Relaxed structures from a DFT study of C on B's site at the coherent twin boundary on (111) in BN (F-43m)

They can include metastable forms and reference structures, such as a clean host or a free molecule. Learned potentials proposed many of the starting structures, and made any amorphous part.

A guest at one site (B191CN192, charge +1), relaxed in r2SCAN:
384
Lattice="7.6573 -4.4209 0 0 8.8419 0 0 0 33.382" pbc="T T T"
N 0 0 1.549
N 3.831 -2.212 1.555
N 6.382 -2.21 1.552
N 2.553 -0.001 1.552
N 5.105 0 1.553
N 1.276 2.211 1.552
N 3.827 2.209 1.555
N 6.381 2.211 1.552
N 0 4.424 1.555
N 2.553 4.421 1.553
N 5.105 4.42 1.552
N 1.277 6.631 1.552
B 5.108 -2.949 2.064
B 1.278 -0.738 2.057
B 3.831 -0.738 2.065
B 6.382 -0.735 2.065
B 0 1.475 2.057
B 2.55 1.472 2.064
B 5.103 1.473 2.065
B 1.276 3.686 2.065
B 3.827 3.683 2.065
B 6.38 3.683 2.057
B 0 5.898 2.064
B 2.555 5.894 2.065
N 5.114 -2.953 3.649
N 1.276 -0.737 3.636
N 3.831 -0.74 3.641
N 6.383 -0.734 3.641
N 0 1.473 3.636
N 2.544 1.468 3.649
N 5.102 1.473 3.641
N 1.275 3.687 3.641
N 3.827 3.681 3.641
N 6.382 3.684 3.636
N 0 5.905 3.649
N 2.556 5.894 3.641
B 6.393 -3.691 4.135
B 1.265 0.73 4.135
B 0 7.381 4.135
B 2.559 -1.477 4.152
B 5.11 -1.474 4.155
B 3.826 0.732 4.155
B 6.379 0.742 4.155
B 2.548 2.947 4.155
B 5.099 2.944 4.152
B 0 2.954 4.152
B 1.279 5.162 4.155
B 3.832 5.153 4.155
N 6.428 -3.711 5.742
N 2.558 -1.477 5.725
N 5.115 -1.482 5.725
N 1.23 0.71 5.742
N 3.816 0.732 5.725
N 6.384 0.75 5.725
N 2.542 2.939 5.725
N 5.1 2.944 5.725
N 0 2.953 5.725
N 1.274 5.171 5.725
N 3.842 5.153 5.725
N 0 7.422 5.742
B 3.839 -2.216 6.248
C 0 0 6.245
B 5.105 0 6.249
B 3.819 2.205 6.248
B 0 4.432 6.248
B 2.553 4.421 6.249
B 6.394 -2.194 6.256
B 2.561 -0.02 6.256
B 1.264 2.227 6.256
B 6.361 2.213 6.256
B 5.097 4.401 6.256
B 1.297 6.634 6.256
N 0 0 7.748
N 3.833 -2.213 7.805
N 6.384 -2.208 7.803
N 2.554 -0.004 7.803
N 5.105 0 7.804
N 1.274 2.213 7.803
N 3.825 2.208 7.805
N 6.378 2.211 7.803
N 0 4.425 7.805
N 2.553 4.421 7.804
N 5.104 4.417 7.803
N 1.28 6.632 7.804
B 5.104 -2.947 8.338
B 1.296 -0.748 8.328
B 3.835 -0.741 8.339
B 6.382 -0.73 8.339
B 0 1.496 8.328
B 2.554 1.474 8.338
B 5.099 1.47 8.339
B 1.276 3.691 8.339
B 3.823 3.68 8.339
B 6.362 3.673 8.328
B 0 5.893 8.338
B 2.559 5.891 8.339
N 5.105 -2.947 9.899
N 1.273 -0.735 9.887
N 3.829 -0.737 9.901
N 6.381 -0.737 9.901
N 0 1.469 9.887
N 2.553 1.474 9.899
N 5.105 1.474 9.901
N 1.276 3.684 9.901
N 3.829 3.684 9.901
N 6.385 3.686 9.887
N 0 5.894 9.899
N 2.553 5.895 9.901
B 3.828 -2.21 10.434
B 6.38 -2.211 10.43
B 0 0 10.425
B 2.554 0.001 10.43
B 5.105 0 10.434
B 1.278 2.21 10.43
B 3.83 2.211 10.434
B 6.382 2.209 10.43
B 0 4.42 10.434
B 2.553 4.421 10.434
B 5.104 4.422 10.43
B 1.276 6.63 10.43
N 3.829 -2.211 11.983
N 6.382 -2.211 11.98
N 0 0 11.977
N 2.552 -0.001 11.98
N 5.105 0 11.983
N 1.275 2.21 11.98
N 3.829 2.21 11.983
N 6.381 2.212 11.98
N 0 4.421 11.983
N 2.553 4.421 11.983
N 5.106 4.42 11.98
N 1.276 6.633 11.98
B 6.382 -3.684 12.509
B 2.553 -1.474 12.511
B 5.105 -1.474 12.511
B 1.276 0.736 12.509
B 3.829 0.737 12.511
B 6.381 0.737 12.511
B 0 2.947 12.511
B 2.552 2.947 12.511
B 5.105 2.947 12.511
B 1.277 5.158 12.511
B 3.829 5.157 12.511
B 0 7.368 12.509
N 6.382 -3.684 14.063
N 2.553 -1.474 14.064
N 5.106 -1.474 14.064
N 1.276 0.736 14.063
N 3.828 0.736 14.064
N 6.381 0.737 14.064
N 0 2.947 14.064
N 2.552 2.947 14.064
N 5.105 2.947 14.064
N 1.277 5.158 14.064
N 3.829 5.157 14.064
N 0 7.369 14.063
B 5.106 -2.948 14.591
B 1.276 -0.737 14.591
B 3.829 -0.737 14.592
B 6.381 -0.737 14.592
B 0 1.473 14.591
B 2.552 1.473 14.591
B 5.105 1.474 14.592
B 1.276 3.684 14.592
B 3.829 3.684 14.592
B 6.381 3.684 14.591
B 0 5.895 14.591
B 2.553 5.895 14.592
N 5.105 -2.948 16.147
N 1.276 -0.737 16.146
N 3.829 -0.737 16.147
N 6.381 -0.737 16.147
N 0 1.473 16.146
N 2.553 1.473 16.147
N 5.105 1.474 16.147
N 1.276 3.684 16.147
N 3.829 3.684 16.147
N 6.381 3.684 16.146
N 0 5.895 16.147
N 2.553 5.894 16.147
B 3.829 -2.211 16.673
B 6.381 -2.211 16.672
B 0 0 16.672
B 2.553 0 16.672
B 5.105 0 16.673
B 1.276 2.21 16.672
B 3.829 2.21 16.673
B 6.381 2.21 16.672
B 0 4.421 16.673
B 2.553 4.421 16.673
B 5.105 4.421 16.672
B 1.277 6.631 16.672
N 3.829 -2.211 18.23
N 6.381 -2.211 18.23
N 0 0 18.23
N 2.553 0 18.23
N 5.105 0 18.23
N 1.276 2.21 18.23
N 3.829 2.21 18.23
N 6.381 2.21 18.23
N 0 4.421 18.23
N 2.553 4.421 18.23
N 5.105 4.421 18.23
N 1.277 6.631 18.23
B 6.381 -3.684 18.754
B 2.553 -1.474 18.754
B 5.105 -1.474 18.754
B 1.276 0.737 18.754
B 3.829 0.737 18.754
B 6.381 0.737 18.754
B 0 2.947 18.754
B 2.553 2.947 18.754
B 5.105 2.947 18.754
B 1.277 5.158 18.754
B 3.829 5.158 18.754
B 0 7.368 18.754
N 6.381 -3.684 20.314
N 2.553 -1.474 20.314
N 5.105 -1.474 20.314
N 1.277 0.737 20.314
N 3.829 0.737 20.314
N 6.381 0.737 20.314
N 0 2.947 20.314
N 2.553 2.947 20.314
N 5.105 2.947 20.314
N 1.277 5.158 20.314
N 3.829 5.158 20.314
N 0 7.368 20.314
B 5.105 -2.947 20.836
B 1.277 -0.737 20.836
B 3.829 -0.737 20.836
B 6.381 -0.737 20.836
B 0 1.474 20.836
B 2.553 1.474 20.836
B 5.105 1.474 20.836
B 1.277 3.684 20.836
B 3.829 3.684 20.836
B 6.381 3.684 20.836
B 0 5.894 20.836
B 2.553 5.894 20.836
N 5.105 -2.947 22.398
N 1.277 -0.737 22.398
N 3.829 -0.737 22.398
N 6.381 -0.737 22.398
N 0 1.474 22.398
N 2.553 1.474 22.398
N 5.105 1.474 22.398
N 1.277 3.684 22.398
N 3.829 3.684 22.398
N 6.381 3.684 22.398
N 0 5.894 22.398
N 2.553 5.894 22.398
B 3.829 -2.211 22.919
B 6.381 -2.211 22.919
B 0 0 22.919
B 2.553 0 22.919
B 5.105 0 22.919
B 1.277 2.21 22.919
B 3.829 2.21 22.919
B 6.381 2.21 22.919
B 0 4.421 22.919
B 2.553 4.421 22.919
B 5.105 4.421 22.919
B 1.277 6.631 22.919
N 3.829 -2.211 24.482
N 6.381 -2.211 24.482
N 0 0 24.482
N 2.553 0 24.482
N 5.105 0 24.482
N 1.277 2.21 24.482
N 3.829 2.21 24.482
N 6.381 2.21 24.482
N 0 4.421 24.482
N 2.553 4.421 24.482
N 5.105 4.421 24.482
N 1.277 6.631 24.482
B 6.381 -3.684 25.006
B 2.553 -1.474 25.006
B 5.105 -1.474 25.006
B 1.277 0.737 25.006
B 3.829 0.737 25.006
B 6.381 0.737 25.006
B 0 2.947 25.006
B 2.553 2.947 25.006
B 5.105 2.947 25.006
B 1.277 5.158 25.006
B 3.829 5.158 25.006
B 0 7.368 25.006
N 6.381 -3.684 26.585
N 2.553 -1.474 26.585
N 5.105 -1.474 26.585
N 1.277 0.737 26.585
N 3.829 0.737 26.585
N 6.381 0.737 26.585
N 0 2.947 26.585
N 2.553 2.947 26.585
N 5.105 2.947 26.585
N 1.277 5.158 26.585
N 3.829 5.158 26.585
N 0 7.368 26.585
B 3.829 -2.211 27.104
B 6.381 -2.211 27.105
B 0 0 27.105
B 2.553 0 27.105
B 5.105 0 27.105
B 1.277 2.21 27.104
B 3.829 2.21 27.104
B 6.381 2.21 27.105
B 0 4.421 27.104
B 2.553 4.421 27.105
B 5.105 4.421 27.104
B 1.277 6.631 27.104
N 3.829 -2.211 28.672
N 6.381 -2.211 28.672
N 0 0 28.673
N 2.553 0 28.672
N 5.105 0 28.672
N 1.277 2.21 28.672
N 3.829 2.21 28.672
N 6.381 2.21 28.672
N 0 4.421 28.672
N 2.553 4.421 28.672
N 5.105 4.421 28.672
N 1.277 6.631 28.672
B 5.105 -2.947 29.188
B 1.277 -0.737 29.188
B 3.829 -0.737 29.188
B 6.381 -0.737 29.188
B 0 1.474 29.188
B 2.553 1.474 29.188
B 5.105 1.474 29.188
B 1.277 3.684 29.188
B 3.829 3.684 29.188
B 6.381 3.684 29.188
B 0 5.894 29.188
B 2.553 5.894 29.188
N 5.105 -2.947 30.759
N 1.277 -0.737 30.759
N 3.829 -0.737 30.759
N 6.381 -0.737 30.759
N 0 1.474 30.759
N 2.553 1.474 30.759
N 5.105 1.473 30.759
N 1.277 3.684 30.759
N 3.829 3.684 30.759
N 6.381 3.684 30.759
N 0 5.894 30.759
N 2.553 5.894 30.759
B 6.381 -3.684 31.272
B 2.553 -1.474 31.273
B 5.105 -1.474 31.273
B 1.277 0.737 31.272
B 3.829 0.737 31.273
B 6.381 0.737 31.273
B 0 2.947 31.273
B 2.553 2.947 31.273
B 5.105 2.947 31.273
B 1.277 5.158 31.273
B 3.829 5.158 31.273
B 0 7.368 31.272
N 6.381 -3.684 32.846
N 2.553 -1.474 32.847
N 5.105 -1.474 32.847
N 1.277 0.737 32.846
N 3.829 0.737 32.847
N 6.381 0.737 32.847
N 0 2.948 32.847
N 2.553 2.947 32.847
N 5.105 2.947 32.847
N 1.277 5.158 32.847
N 3.829 5.158 32.847
N 0 7.368 32.846
B 3.83 -2.211 33.359
B 6.381 -2.21 33.358
B 0 0 33.356
B 2.553 0 33.358
B 5.105 0 33.359
B 1.277 2.211 33.358
B 3.828 2.21 33.359
B 6.381 2.21 33.358
B 0 4.422 33.359
B 2.553 4.421 33.359
B 5.105 4.421 33.358
B 1.277 6.631 33.358

A guest at one site (B191CN192, charge +1), relaxed in r2SCAN:
384
Lattice="7.6573 -4.4209 0 0 8.8419 0 0 0 33.382" pbc="T T T"
N 3.828 -2.211 1.543
N 6.38 -2.211 1.543
N -0.001 0 1.543
N 2.552 0 1.543
N 5.104 0 1.543
N 1.276 2.21 1.543
N 3.828 2.21 1.543
N 6.381 2.21 1.543
N -0.001 4.421 1.543
N 2.552 4.421 1.543
N 5.104 4.421 1.543
N 1.276 6.631 1.543
B 5.104 -2.947 2.059
B 1.276 -0.737 2.058
B 3.828 -0.737 2.058
B 6.38 -0.737 2.059
B -0.001 1.474 2.058
B 2.552 1.474 2.058
B 5.104 1.474 2.059
B 1.276 3.684 2.058
B 3.828 3.684 2.059
B 6.381 3.684 2.058
B -0.001 5.894 2.059
B 2.552 5.894 2.059
N 5.104 -2.947 3.63
N 1.276 -0.737 3.63
N 3.828 -0.737 3.63
N 6.38 -0.737 3.63
N -0.001 1.474 3.63
N 2.552 1.474 3.63
N 5.105 1.474 3.63
N 1.276 3.684 3.63
N 3.828 3.684 3.63
N 6.381 3.684 3.63
N -0.001 5.894 3.63
N 2.552 5.894 3.63
B 6.38 -3.684 4.143
B 2.552 -1.474 4.143
B 5.104 -1.474 4.144
B 1.276 0.737 4.142
B 3.828 0.737 4.143
B 6.381 0.737 4.144
B -0.001 2.947 4.143
B 2.552 2.947 4.143
B 5.105 2.947 4.144
B 1.276 5.157 4.144
B 3.828 5.158 4.144
B -0.001 7.368 4.143
N 6.38 -3.684 5.717
N 2.552 -1.474 5.717
N 5.104 -1.474 5.718
N 1.276 0.737 5.716
N 3.828 0.737 5.717
N 6.381 0.737 5.719
N -0.001 2.947 5.717
N 2.552 2.947 5.717
N 5.105 2.947 5.718
N 1.276 5.157 5.718
N 3.828 5.158 5.719
N 0 7.368 5.717
B 7.657 -4.421 6.226
B 3.828 -2.21 6.23
B 6.38 -2.21 6.229
B 2.552 0 6.226
B 5.104 0 6.23
B 1.276 2.211 6.226
B 3.829 2.211 6.229
B 6.381 2.211 6.23
B 0 4.42 6.23
B 2.552 4.42 6.23
B 5.105 4.421 6.23
B 1.276 6.631 6.229
N 3.827 -2.21 7.807
N 6.38 -2.21 7.804
N 0 0 7.802
N 2.551 0 7.802
N 5.103 0 7.807
N 1.276 2.21 7.802
N 3.829 2.211 7.804
N 6.381 2.211 7.807
N 0 4.42 7.807
N 2.552 4.42 7.807
N 5.106 4.421 7.807
N 1.276 6.631 7.804
B 5.103 -2.946 8.321
B 7.656 -2.947 8.313
B 3.826 -0.735 8.32
B 6.379 -0.737 8.321
B 2.553 1.474 8.313
B 5.105 1.475 8.321
B 1.276 3.681 8.32
B 3.829 3.684 8.321
B 6.383 3.685 8.32
B 0 5.893 8.321
B 2.551 5.893 8.321
B 1.276 8.104 8.313
N 5.103 -2.944 9.91
N 1.276 -0.737 9.905
N 3.819 -0.732 9.918
N 6.377 -0.737 9.91
N 0 1.473 9.905
N 2.552 1.473 9.905
N 5.106 1.477 9.91
N 1.276 3.673 9.918
N 3.832 3.684 9.91
N 6.39 3.689 9.918
N 0.001 5.891 9.91
N 2.55 5.891 9.91
B 6.375 -2.207 10.423
B 0.011 0.006 10.407
B 2.541 0.006 10.407
B 5.101 0.004 10.427
B 7.655 -0.005 10.427
B 1.276 2.197 10.407
B 3.834 2.214 10.423
B 6.386 2.211 10.427
B 2.554 4.416 10.427
B 5.108 4.425 10.427
B 1.276 6.625 10.423
B 3.823 6.632 10.427
N 3.818 -2.202 11.995
N 6.375 -2.208 11.996
N 0.046 0.027 12.011
N 2.506 0.027 12.011
N 5.092 0.005 11.995
N 1.276 2.157 12.011
N 3.833 2.213 11.996
N 6.391 2.219 11.995
N 0.002 4.408 11.995
N 2.55 4.408 11.995
N 5.117 4.425 11.995
N 1.276 6.625 11.996
B 6.373 -3.665 12.527
B 5.094 -1.468 12.519
B 7.636 -1.477 12.527
C 1.276 0.737 12.514
B 6.381 0.737 12.52
B 3.836 0.756 12.527
B 2.573 2.944 12.527
B 5.114 2.953 12.519
B 1.276 5.146 12.519
B 3.828 5.158 12.52
B 0.012 7.352 12.527
B 2.539 7.352 12.527
N 1.276 0.737 14.018
N 6.379 -3.681 14.075
N 5.101 -1.472 14.076
N 7.653 -1.474 14.075
N 3.829 0.74 14.075
N 6.381 0.737 14.075
N 2.555 2.947 14.075
N 5.108 2.949 14.076
N 1.276 5.153 14.076
N 3.828 5.158 14.075
N 0.002 7.366 14.075
N 2.55 7.366 14.075
B 5.099 -2.944 14.605
B 7.638 -2.936 14.594
B 3.829 -0.738 14.605
B 6.375 -0.734 14.605
B 2.571 1.485 14.594
B 5.11 1.477 14.605
B 1.276 3.685 14.605
B 3.834 3.687 14.605
B 6.379 3.683 14.605
B 0 5.888 14.605
B 2.552 5.888 14.605
B 1.276 8.083 14.594
N 1.276 -0.731 16.142
N 0.005 1.47 16.142
N 2.547 1.47 16.142
N 5.104 -2.947 16.155
N 3.827 -0.737 16.154
N 6.38 -0.737 16.155
N 5.105 1.474 16.155
N 1.276 3.683 16.154
N 3.829 3.684 16.155
N 6.381 3.684 16.154
N 0 5.894 16.155
N 2.552 5.894 16.155
B 3.828 -2.211 16.685
B 6.379 -2.21 16.681
B 2.553 -0.001 16.679
B 5.104 0 16.685
B 7.657 0 16.685
B 1.276 2.211 16.679
B 3.83 2.211 16.681
B 6.381 2.21 16.685
B 2.552 4.421 16.685
B 5.104 4.421 16.685
B 7.656 4.42 16.679
B 1.276 6.63 16.681
N 3.828 -2.21 18.235
N 6.382 -2.212 18.232
N 0 0 18.231
N 2.551 0 18.231
N 5.104 0 18.235
N 1.276 2.209 18.231
N 3.826 2.209 18.232
N 6.38 2.21 18.235
N 0 4.421 18.235
N 2.552 4.421 18.235
N 5.104 4.421 18.235
N 1.276 6.633 18.232
B 6.381 -3.685 18.762
B 2.552 -1.473 18.762
B 5.105 -1.474 18.763
B 1.276 0.737 18.762
B 3.828 0.736 18.762
B 6.381 0.737 18.764
B 0 2.947 18.762
B 2.551 2.947 18.762
B 5.104 2.947 18.763
B 1.276 5.158 18.763
B 3.828 5.158 18.764
B -0.001 7.369 18.762
N 6.381 -3.684 20.316
N 2.552 -1.473 20.316
N 5.105 -1.474 20.316
N 1.276 0.737 20.315
N 3.828 0.737 20.316
N 6.381 0.737 20.317
N 0 2.947 20.316
N 2.552 2.947 20.316
N 5.104 2.947 20.316
N 1.276 5.158 20.316
N 3.828 5.158 20.317
N 0 7.368 20.316
B 5.105 -2.948 20.844
B 1.276 -0.737 20.843
B 3.828 -0.737 20.843
B 6.381 -0.737 20.844
B 0 1.473 20.843
B 2.552 1.473 20.843
B 5.104 1.473 20.844
B 1.276 3.684 20.843
B 3.828 3.684 20.844
B 6.381 3.684 20.843
B -0.001 5.895 20.844
B 2.552 5.895 20.844
N 5.104 -2.948 22.399
N 1.276 -0.737 22.399
N 3.828 -0.737 22.399
N 6.381 -0.737 22.399
N 0 1.473 22.399
N 2.552 1.473 22.399
N 5.104 1.473 22.399
N 1.276 3.684 22.399
N 3.828 3.684 22.399
N 6.38 3.684 22.399
N -0.001 5.895 22.399
N 2.552 5.895 22.399
B 3.828 -2.211 22.925
B 6.381 -2.211 22.925
B -0.001 0 22.925
B 2.552 0 22.925
B 5.104 0 22.925
B 1.276 2.21 22.925
B 3.828 2.21 22.925
B 6.38 2.21 22.925
B 0 4.421 22.925
B 2.552 4.421 22.925
B 5.104 4.421 22.925
B 1.276 6.631 22.925
N 3.828 -2.211 24.482
N 6.381 -2.211 24.482
N -0.001 0 24.482
N 2.552 0 24.482
N 5.104 0 24.482
N 1.276 2.21 24.482
N 3.828 2.21 24.482
N 6.381 2.21 24.482
N 0 4.421 24.482
N 2.552 4.421 24.482
N 5.104 4.421 24.482
N 1.276 6.631 24.482
B 6.381 -3.684 25.01
B 2.552 -1.474 25.01
B 5.104 -1.474 25.01
B 1.276 0.737 25.01
B 3.828 0.737 25.01
B 6.381 0.737 25.01
B -0.001 2.947 25.01
B 2.552 2.947 25.01
B 5.104 2.947 25.01
B 1.276 5.158 25.01
B 3.828 5.158 25.01
B -0.001 7.368 25.01
N 6.381 -3.684 26.582
N 2.552 -1.474 26.582
N 5.104 -1.474 26.582
N 1.276 0.737 26.582
N 3.828 0.737 26.582
N 6.381 0.737 26.582
N -0.001 2.947 26.582
N 2.552 2.947 26.582
N 5.104 2.947 26.582
N 1.276 5.158 26.582
N 3.828 5.158 26.582
N -0.001 7.368 26.582
B 3.828 -2.211 27.108
B 6.381 -2.211 27.108
B -0.001 0 27.108
B 2.552 0 27.108
B 5.104 0 27.108
B 1.276 2.21 27.108
B 3.828 2.21 27.108
B 6.381 2.21 27.108
B -0.001 4.421 27.108
B 2.552 4.421 27.108
B 5.104 4.421 27.108
B 1.276 6.631 27.108
N 3.828 -2.211 28.669
N 6.381 -2.211 28.669
N -0.001 0 28.669
N 2.552 0 28.669
N 5.104 0 28.669
N 1.276 2.21 28.669
N 3.828 2.21 28.669
N 6.381 2.21 28.669
N -0.001 4.421 28.669
N 2.552 4.421 28.669
N 5.104 4.421 28.669
N 1.276 6.631 28.669
B 5.104 -2.947 29.189
B 1.276 -0.737 29.189
B 3.828 -0.737 29.189
B 6.381 -0.737 29.189
B -0.001 1.474 29.189
B 2.552 1.474 29.189
B 5.104 1.474 29.189
B 1.276 3.684 29.189
B 3.828 3.684 29.189
B 6.381 3.684 29.189
B -0.001 5.894 29.189
B 2.552 5.894 29.189
N 5.104 -2.947 30.754
N 1.276 -0.737 30.754
N 3.828 -0.737 30.754
N 6.381 -0.737 30.754
N -0.001 1.474 30.754
N 2.552 1.474 30.754
N 5.104 1.474 30.754
N 1.276 3.684 30.754
N 3.828 3.684 30.754
N 6.381 3.684 30.754
N -0.001 5.894 30.754
N 2.552 5.894 30.754
B 6.381 -3.684 31.272
B 2.552 -1.474 31.272
B 5.104 -1.474 31.272
B 1.276 0.737 31.272
B 3.828 0.737 31.272
B 6.381 0.737 31.272
B -0.001 2.947 31.272
B 2.552 2.947 31.272
B 5.104 2.947 31.272
B 1.276 5.158 31.272
B 3.828 5.158 31.272
B -0.001 7.368 31.272
N 6.381 -3.684 32.839
N 2.552 -1.474 32.839
N 5.104 -1.474 32.839
N 1.276 0.737 32.839
N 3.828 0.737 32.839
N 6.381 0.737 32.839
N -0.001 2.947 32.839
N 2.552 2.947 32.839
N 5.104 2.947 32.839
N 1.276 5.158 32.839
N 3.828 5.158 32.839
N -0.001 7.368 32.839
B 3.828 -2.211 33.356
B 6.38 -2.211 33.356
B -0.001 0 33.356
B 2.552 0 33.356
B 5.104 0 33.356
B 1.276 2.21 33.356
B 3.828 2.21 33.356
B 6.381 2.21 33.356
B -0.001 4.421 33.356
B 2.552 4.421 33.356
B 5.104 4.421 33.356
B 1.276 6.631 33.356
